Relaxed structures: Pm-3m AuZn(100) on Aea2 Si2CN4(100)

10 cells of AuZn(100) on 3 of Si2CN4(100), with [013] along [01-3]; the film is strained by +3.3% and −0.8% in the plane and −2.0% along its normal. The learned potential PET-MAD placed the film on the substrate, for up to three pairs of terminations. DFT then relaxed up to 6 Å on each side of the interface, with the rest of the substrate held and the rest of the film rigid, and the same atoms of each slab alone.

The interface (40 Au, 21 C, 84 N, 42 Si and 40 Zn atoms), relaxed in r2SCAN+rVV10:
227
Lattice="7.2527 6.9684 0 -7.2527 6.9684 0 0 0 43.2" pbc="T T F"
N -0.733 2.68 6.605
N -3.151 9.649 6.605
N 1.685 9.649 6.605
N -5.366 7.804 7.03
N -0.531 7.804 7.03
N 4.304 7.804 7.03
Si -2.223 2.332 7.099
N -4.987 5.424 7.092
N -0.152 5.425 7.092
N 4.683 5.424 7.092
C -5.122 6.603 7.061
C -0.287 6.603 7.061
C 4.548 6.603 7.061
Si -4.64 9.3 7.099
Si 0.195 9.3 7.099
Si -0.022 3.79 7.621
Si -2.439 10.758 7.621
Si 2.396 10.758 7.621
N -3.172 3.497 7.897
N 1.663 3.497 7.897
N -0.755 10.465 7.897
N -0.738 3.741 9.237
N -3.155 10.709 9.237
N 1.68 10.709 9.237
Si -2.417 4.102 9.356
Si 2.419 4.102 9.356
Si 0.001 11.07 9.356
N -2.688 5.763 9.539
N 2.147 5.763 9.539
N -0.27 12.732 9.539
C -2.635 6.93 9.838
C 2.201 6.93 9.838
C 7.036 6.93 9.838
N -0.228 1.131 10.124
N -2.646 8.1 10.124
N 2.189 8.1 10.124
Si 0.004 2.788 10.464
Si -2.413 9.756 10.464
Si 2.422 9.756 10.464
N -3.163 3.189 10.623
N 1.672 3.189 10.623
N -0.746 10.158 10.623
N -0.737 3.167 11.975
N -3.154 10.136 11.975
N 1.681 10.136 11.975
Si -2.412 2.816 12.129
Si 2.423 2.816 12.129
Si 0.005 9.784 12.129
N -5.109 8.164 12.514
N -0.274 8.164 12.514
N 4.561 8.164 12.514
C -5.077 6.968 12.655
C -0.242 6.968 12.655
C 4.593 6.968 12.655
N -5.109 5.772 12.796
N -0.274 5.772 12.796
N 4.561 5.772 12.796
Si 0.005 4.153 13.18
Si -2.412 11.121 13.18
Si 2.423 11.121 13.18
N -3.154 3.801 13.335
N 1.681 3.801 13.335
N -0.737 10.769 13.335
N -0.737 3.801 14.698
N -3.154 10.769 14.698
N 1.681 10.769 14.698
Si -2.412 4.153 14.852
Si 2.423 4.153 14.852
Si 0.005 11.121 14.852
N -2.692 5.772 15.237
N 2.144 5.772 15.237
N -0.274 12.741 15.237
C -2.66 6.968 15.378
C 2.175 6.968 15.378
C 7.01 6.968 15.378
N -0.274 1.196 15.519
N -2.692 8.164 15.519
N 2.144 8.164 15.519
Si 0.005 2.816 15.904
Si -2.412 9.784 15.904
Si 2.423 9.784 15.904
N -3.154 3.167 16.058
N 1.681 3.167 16.058
N -0.737 10.136 16.058
N -0.737 3.167 17.421
N -3.154 10.136 17.421
N 1.681 10.136 17.421
Si -2.412 2.816 17.576
Si 2.423 2.816 17.576
Si 0.005 9.784 17.576
N -5.109 8.164 17.96
N -0.274 8.164 17.96
N 4.561 8.164 17.96
C -5.077 6.968 18.102
C -0.242 6.968 18.102
C 4.593 6.968 18.102
N -5.109 5.772 18.243
N -0.274 5.772 18.243
N 4.561 5.772 18.243
Si 0.005 4.153 18.627
Si -2.412 11.121 18.627
Si 2.423 11.121 18.627
N -3.154 3.801 18.782
N 1.681 3.801 18.782
N -0.737 10.769 18.782
N -0.751 3.791 20.123
N -3.144 10.755 20.145
N 1.667 10.757 20.142
Si -2.419 4.157 20.299
Si 2.442 4.203 20.28
Si -0.01 11.097 20.318
N -2.655 5.8 20.626
N 2.254 5.858 20.605
N -0.313 12.714 20.735
C 7.044 6.944 20.807
N -0.157 1.176 20.877
C -2.66 6.976 20.872
C 2.181 7.025 20.896
N -2.727 8.152 21.135
N 2.053 8.187 21.204
Si 0.015 2.803 21.299
Si -2.423 9.803 21.401
Si 2.387 9.848 21.42
N -3.176 3.179 21.505
N 1.668 3.238 21.477
N -0.729 10.099 21.547
N -0.758 3.161 22.796
N -3.213 10.246 22.869
N 1.669 10.379 22.913
Si -2.409 2.712 22.988
Si 2.369 2.945 23.017
N 0.062 5.947 23.026
N 4.688 7.973 23.146
Si 0.016 9.964 23.12
N -4.445 5.984 23.262
C 0.028 7.11 23.309
C -4.809 7.123 23.351
N -5.229 8.277 23.526
C 4.575 6.864 23.604
N -0.027 8.28 23.729
Si -0.069 4.378 23.859
N 4.418 5.777 24.138
Si 2.593 11.36 24.055
N 1.545 3.849 24.232
N -3.172 3.512 24.303
N -0.796 10.861 24.274
Si -2.481 11.016 24.259
Zn 1.123 2.157 25.458
Zn -1.665 4.42 25.532
Zn 2.338 4.927 25.74
Zn 0.248 8.181 25.812
Zn 3.811 9.399 26.051
Zn -0.285 11.014 26.146
Zn -5.166 5.25 26.211
Zn -3.259 9.68 26.192
Zn 4.966 7.096 26.432
Zn -2.396 7.009 26.473
Au 2.441 7.256 26.745
Au -0.956 2.243 27.011
Au -0.02 5.889 27.121
Au -4.767 7.683 27.095
Au -0.048 13.251 27.417
Au 1.685 9.943 27.601
Au -2.916 4.715 27.721
Au 4.352 4.895 27.714
Au -1.204 9.027 27.712
Au 1.595 3.398 27.765
Zn -5.093 5.537 28.933
Zn 2.152 5.606 29.011
Zn 3.846 9.434 28.985
Zn -3.483 9.507 29.04
Zn 0.738 1.237 29.141
Zn -0.648 4.069 29.056
Zn -0.555 11.147 29.068
Zn -1.934 6.795 29.202
Zn 5.285 6.863 29.213
Zn 0.842 8.027 29.162
Au -1.374 2.023 30.602
Au -2.885 4.721 30.627
Au -4.227 7.501 30.576
Au 3.05 7.503 30.591
Au -1.321 8.957 30.645
Au 1.58 10.309 30.585
Au 1.599 3.332 30.659
Au 4.453 4.687 30.659
Au 0.143 6.045 30.712
Au 0.207 13.065 30.682
Zn 0.848 1.238 32.173
Zn -0.603 4.025 32.173
Zn -4.955 5.419 32.173
Zn 2.298 5.419 32.173
Zn -2.054 6.812 32.173
Zn 5.199 6.812 32.173
Zn 0.848 8.206 32.173
Zn -3.504 9.6 32.173
Zn 3.749 9.6 32.173
Zn -0.603 10.993 32.173
Au -1.333 1.935 33.68
Au 1.568 3.329 33.68
Au -2.783 4.723 33.68
Au 4.47 4.723 33.68
Au 0.118 6.117 33.68
Au -4.234 7.51 33.68
Au 3.019 7.51 33.68
Au -1.333 8.904 33.68
Au 1.568 10.298 33.68
Au 0.118 13.085 33.68
Zn 0.848 1.235 35.32
Zn -0.602 4.022 35.32
Zn -4.954 5.416 35.32
Zn 2.299 5.416 35.32
Zn -2.053 6.809 35.32
Zn 5.2 6.809 35.32
Zn 0.848 8.203 35.32
Zn -3.504 9.597 35.32
Zn 3.749 9.597 35.32
Zn -0.603 10.991 35.32
Au -1.326 1.929 36.69
Au 1.575 3.322 36.69
Au -2.776 4.716 36.69
Au 4.476 4.716 36.69
Au 0.125 6.11 36.69
Au -4.227 7.503 36.69
Au 3.026 7.503 36.69
Au -1.326 8.897 36.69
Au 1.575 10.291 36.69
Au 0.125 13.078 36.69

The strained slab of Pm-3m AuZn(100) alone (40 Au and 40 Zn atoms), relaxed in r2SCAN+rVV10:
80
Lattice="7.2527 6.9684 0 -7.2527 6.9684 0 0 0 25.6" pbc="T T F"
Zn -1.702 1.967 7.07
Zn -3.234 4.127 7.245
Au 3.182 8.593 7.846
Zn -0.69 4.122 7.892
Zn -4.882 6.23 7.85
Zn 0.625 1.618 8.085
Au 5.001 6.433 8.116
Zn -2.344 6.659 8.169
Zn -0.692 11.225 8.216
Zn 2.42 6.215 8.287
Zn 0.707 8.527 8.291
Au -4.085 8.561 8.314
Zn 4.107 4.041 8.378
Au 1.801 10.86 8.696
Au 1.639 3.838 9.074
Au -0.021 6.242 9.33
Au -1.522 9.015 9.407
Au 0.277 13.297 9.449
Au -1.541 1.87 9.762
Au -2.713 4.549 9.823
Zn 3.185 9.318 10.501
Zn 5.058 6.58 10.837
Zn -3.723 9.6 10.829
Zn -0.4 3.952 10.936
Zn -0.474 10.971 10.949
Zn 0.901 1.356 10.961
Zn -5.022 5.408 10.956
Zn 2.212 5.483 11.026
Zn -2.147 6.873 10.989
Zn 0.701 8.212 11.056
Au 4.413 4.666 12.4
Au -4.28 7.501 12.445
Au 3.037 7.533 12.414
Au 1.576 3.308 12.549
Au 0.003 6.085 12.479
Au -1.458 8.977 12.481
Au 1.599 10.27 12.491
Au 0.007 13.106 12.468
Au -1.436 1.948 12.578
Au -2.852 4.719 12.597
Zn 0.783 1.243 14.031
Zn -0.668 4.031 14.031
Zn -5.02 5.424 14.031
Zn 2.233 5.424 14.031
Zn -2.118 6.818 14.031
Zn 5.134 6.818 14.031
Zn 0.783 8.212 14.031
Zn -3.569 9.605 14.031
Zn 3.684 9.605 14.031
Zn -0.668 10.999 14.031
Au -1.398 1.941 15.538
Au 1.503 3.335 15.538
Au -2.848 4.728 15.538
Au 4.404 4.728 15.538
Au 0.053 6.122 15.538
Au -4.299 7.516 15.538
Au 2.954 7.516 15.538
Au -1.398 8.909 15.538
Au 1.503 10.303 15.538
Au 0.053 13.091 15.538
Zn 0.783 1.24 17.178
Zn -0.667 4.028 17.178
Zn -5.019 5.421 17.178
Zn 2.234 5.421 17.178
Zn -2.118 6.815 17.178
Zn 5.135 6.815 17.178
Zn 0.783 8.209 17.178
Zn -3.569 9.602 17.178
Zn 3.684 9.602 17.178
Zn -0.668 10.996 17.178
Au -1.391 1.934 18.548
Au 1.51 3.328 18.548
Au -2.841 4.722 18.548
Au 4.411 4.722 18.548
Au 0.06 6.115 18.548
Au -4.292 7.509 18.548
Au 2.961 7.509 18.548
Au -1.391 8.903 18.548
Au 1.51 10.296 18.548
Au 0.06 13.084 18.548

The interface (40 Au, 21 C, 84 N, 42 Si and 40 Zn atoms), relaxed in r2SCAN+rVV10:
227
Lattice="7.2527 6.9684 0 -7.2527 6.9684 0 0 0 43.2" pbc="T T F"
N -0.733 2.68 6.604
N -3.151 9.649 6.604
N 1.685 9.649 6.604
N -5.366 7.804 7.029
N -0.531 7.804 7.029
N 4.304 7.804 7.029
Si -2.223 2.332 7.098
N -4.987 5.424 7.091
N -0.152 5.425 7.091
N 4.683 5.424 7.091
C -5.122 6.603 7.06
C -0.287 6.603 7.06
C 4.548 6.603 7.06
Si -4.64 9.3 7.098
Si 0.195 9.3 7.098
Si -0.022 3.79 7.62
Si -2.439 10.758 7.62
Si 2.396 10.758 7.62
N -3.172 3.497 7.896
N 1.663 3.497 7.896
N -0.755 10.465 7.896
N -0.738 3.741 9.236
N -3.155 10.709 9.236
N 1.68 10.709 9.236
Si -2.417 4.102 9.354
Si 2.419 4.102 9.354
Si 0.001 11.07 9.354
N -2.688 5.763 9.538
N 2.147 5.763 9.538
N -0.27 12.732 9.538
C -2.635 6.93 9.837
C 2.201 6.93 9.837
C 7.036 6.93 9.837
N -0.228 1.131 10.123
N -2.646 8.1 10.123
N 2.189 8.1 10.123
Si 0.004 2.788 10.463
Si -2.413 9.756 10.463
Si 2.422 9.756 10.463
N -3.163 3.189 10.622
N 1.672 3.189 10.622
N -0.746 10.158 10.622
N -0.737 3.167 11.974
N -3.154 10.136 11.974
N 1.681 10.136 11.974
Si -2.412 2.816 12.128
Si 2.423 2.816 12.128
Si 0.005 9.784 12.128
N -5.109 8.164 12.512
N -0.274 8.164 12.512
N 4.561 8.164 12.512
C -5.077 6.968 12.654
C -0.242 6.968 12.654
C 4.593 6.968 12.654
N -5.109 5.772 12.795
N -0.274 5.772 12.795
N 4.561 5.772 12.795
Si 0.005 4.153 13.179
Si -2.412 11.121 13.179
Si 2.423 11.121 13.179
N -3.154 3.801 13.334
N 1.681 3.801 13.334
N -0.737 10.769 13.334
N -0.737 3.801 14.697
N -3.154 10.769 14.697
N 1.681 10.769 14.697
Si -2.412 4.153 14.851
Si 2.423 4.153 14.851
Si 0.005 11.121 14.851
N -2.692 5.772 15.236
N 2.144 5.772 15.236
N -0.274 12.741 15.236
C -2.66 6.968 15.377
C 2.175 6.968 15.377
C 7.01 6.968 15.377
N -0.274 1.196 15.518
N -2.692 8.164 15.518
N 2.144 8.164 15.518
Si 0.005 2.816 15.903
Si -2.412 9.784 15.903
Si 2.423 9.784 15.903
N -3.154 3.167 16.057
N 1.681 3.167 16.057
N -0.737 10.136 16.057
N -0.737 3.167 17.42
N -3.154 10.136 17.42
N 1.681 10.136 17.42
Si -2.412 2.816 17.575
Si 2.423 2.816 17.575
Si 0.005 9.784 17.575
N -5.109 8.164 17.959
N -0.274 8.164 17.959
N 4.561 8.164 17.959
C -5.077 6.968 18.1
C -0.242 6.968 18.1
C 4.593 6.968 18.1
N -5.109 5.772 18.242
N -0.274 5.772 18.242
N 4.561 5.772 18.242
Si 0.005 4.153 18.626
Si -2.412 11.121 18.626
Si 2.423 11.121 18.626
N -3.154 3.801 18.78
N 1.681 3.801 18.78
N -0.737 10.769 18.78
N -0.745 3.807 20.134
N -3.149 10.753 20.149
N 1.671 10.755 20.139
Si -2.42 4.16 20.299
Si 2.436 4.188 20.287
Si -0.004 11.127 20.299
N 2.226 5.84 20.619
N -2.699 5.794 20.652
N -0.267 12.757 20.694
C 7.037 6.984 20.835
C -2.666 6.973 20.892
C 2.169 7.007 20.905
N -0.22 1.211 20.979
N -2.694 8.152 21.146
N 2.057 8.171 21.211
Si 0.018 2.847 21.34
Si -2.422 9.807 21.406
Si 2.393 9.829 21.401
N -3.164 3.148 21.491
N 1.681 3.222 21.493
N -0.735 10.136 21.512
N -0.753 3.254 22.838
N -3.208 10.25 22.899
N 1.666 10.376 22.885
Si -2.363 2.689 22.959
Si 2.359 2.914 23.054
N -0.086 6.051 23.128
N 4.825 7.923 23.115
Si -0.004 10.06 23.084
C -0.126 7.234 23.364
N -5.095 8.198 23.412
C -4.754 7.035 23.457
N -4.425 5.871 23.55
C 4.515 6.877 23.607
N -0.19 8.419 23.688
Si -0.032 4.463 23.89
N -0.796 11.202 24.056
Si 2.651 11.191 24.062
N 1.555 3.907 24.167
N 4.149 5.84 24.177
Si -2.477 11.156 24.181
N -3.144 3.39 24.259
Au -0.137 12.713 25.402
Au -1.205 5.093 25.937
Au 0.77 1.236 26.102
Au 0.725 8.466 26.079
Au -2.654 9.681 26.136
Au -2.64 2.557 26.194
Au 1.964 3.868 26.257
Au 3.183 6.836 26.297
Au 1.953 11.046 26.345
Au -3.765 6.772 26.437
Zn 5.702 7.277 27.029
Zn 0.881 6.104 27.196
Zn -1.464 7.54 27.178
Zn -0.448 10.403 27.411
Zn -0.321 3.186 27.482
Zn 4.07 4.747 27.614
Zn -6.156 6.183 27.662
Zn -3.188 4.637 27.845
Zn -4.618 8.842 27.829
Zn 2.579 8.848 27.8
Au -2.313 2.322 28.977
Au 1.723 4.144 29.027
Au -1.017 5.506 29.011
Au -1.107 12.445 29.008
Au -2.354 9.439 29.116
Au 0.344 8.128 29.22
Au 1.659 10.94 29.168
Au 0.376 1.216 29.316
Au 3.28 6.707 29.269
Au -4.099 6.712 29.368
Zn -3.179 4.56 30.642
Zn 2.606 8.891 30.65
Zn -0.378 3.369 30.66
Zn 4.024 4.585 30.658
Zn 1.096 6.056 30.737
Zn -1.828 7.407 30.726
Zn -4.657 8.977 30.659
Zn -0.381 10.279 30.742
Zn -6.243 6.02 30.768
Zn 5.441 7.429 30.758
Au 0.373 1.181 32.252
Au -2.528 2.575 32.252
Au 1.824 3.969 32.252
Au -1.077 5.362 32.252
Au -3.978 6.756 32.252
Au 3.274 6.756 32.252
Au 0.373 8.15 32.252
Au -2.528 9.544 32.252
Au 1.824 10.937 32.252
Au -1.077 12.331 32.252
Zn -0.349 3.273 33.738
Zn -3.251 4.667 33.738
Zn 4.002 4.667 33.738
Zn -6.152 6.061 33.738
Zn 1.101 6.061 33.738
Zn -1.8 7.454 33.738
Zn 5.453 7.454 33.738
Zn -4.701 8.848 33.738
Zn 2.552 8.848 33.738
Zn -0.349 10.242 33.738
Au 0.372 1.181 35.337
Au -2.529 2.574 35.337
Au 1.823 3.968 35.337
Au -1.078 5.362 35.337
Au -3.979 6.755 35.337
Au 3.274 6.755 35.337
Au 0.372 8.149 35.337
Au -2.529 9.543 35.337
Au 1.823 10.937 35.337
Au -1.078 12.33 35.337
Zn -0.353 3.273 36.644
Zn -3.254 4.666 36.644
Zn 3.998 4.667 36.644
Zn -6.155 6.06 36.644
Zn 1.097 6.06 36.644
Zn -1.804 7.454 36.644
Zn 5.449 7.454 36.644
Zn -4.705 8.848 36.644
Zn 2.548 8.848 36.644
Zn -0.353 10.241 36.644

The strained slab of Pm-3m AuZn(100) alone (40 Au and 40 Zn atoms), relaxed in r2SCAN+rVV10:
80
Lattice="7.2527 6.9684 0 -7.2527 6.9684 0 0 0 24" pbc="T T F"
Au -1.618 5.165 6.69
Au -0.542 12.538 6.687
Au 0.7 1.14 6.793
Au 0.591 8.327 6.818
Au -2.755 9.381 6.821
Au 4.393 9.595 6.794
Au 2.071 3.868 6.921
Au -3.963 6.759 6.872
Au 3.019 6.873 6.919
Au 1.803 10.947 6.87
Zn 4.389 4.861 7.666
Zn 0.702 5.881 7.673
Zn -0.404 3.212 7.844
Zn 5.496 7.522 7.842
Zn -1.6 7.415 7.973
Zn -0.561 10.291 7.976
Zn -3.423 4.633 8.435
Zn -5.994 6.103 8.434
Zn -4.708 8.822 8.467
Zn 2.543 8.884 8.466
Au 0.199 1.22 9.804
Au -2.368 2.544 9.803
Au 1.64 4.106 9.775
Au -1.025 5.414 9.78
Au 3.433 6.624 9.776
Au 0.292 8.172 9.813
Au -2.453 9.525 9.812
Au -1.148 12.291 9.779
Au -3.786 6.798 9.93
Au 1.615 10.906 9.929
Zn -3.262 4.608 11.327
Zn 3.931 4.591 11.317
Zn -6.162 6.124 11.328
Zn 1.15 6.138 11.321
Zn 2.596 8.795 11.272
Zn -4.764 8.909 11.271
Zn -0.346 3.315 11.388
Zn 5.425 7.417 11.386
Zn -1.748 7.459 11.419
Zn -0.422 10.242 11.418
Au 0.365 1.185 12.887
Au -2.536 2.579 12.887
Au 1.816 3.973 12.887
Au -1.086 5.366 12.887
Au -3.986 6.76 12.887
Au 3.266 6.76 12.887
Au 0.365 8.154 12.887
Au -2.536 9.547 12.887
Au 1.816 10.941 12.887
Au -1.085 12.335 12.887
Zn -0.358 3.277 14.373
Zn -3.259 4.671 14.373
Zn 3.994 4.671 14.373
Zn -6.16 6.064 14.373
Zn 1.093 6.064 14.373
Zn -1.808 7.458 14.373
Zn 5.444 7.458 14.373
Zn -4.709 8.852 14.373
Zn 2.543 8.852 14.373
Zn -0.358 10.245 14.373
Au 0.364 1.185 15.973
Au -2.537 2.578 15.973
Au 1.815 3.972 15.973
Au -1.086 5.366 15.973
Au -3.987 6.759 15.973
Au 3.265 6.759 15.973
Au 0.364 8.153 15.973
Au -2.537 9.547 15.973
Au 1.815 10.94 15.973
Au -1.086 12.334 15.973
Zn -0.361 3.277 17.279
Zn -3.262 4.67 17.279
Zn 3.99 4.67 17.279
Zn -6.163 6.064 17.279
Zn 1.089 6.064 17.279
Zn -1.812 7.458 17.279
Zn 5.441 7.458 17.279
Zn -4.713 8.851 17.279
Zn 2.54 8.851 17.279
Zn -0.361 10.245 17.279
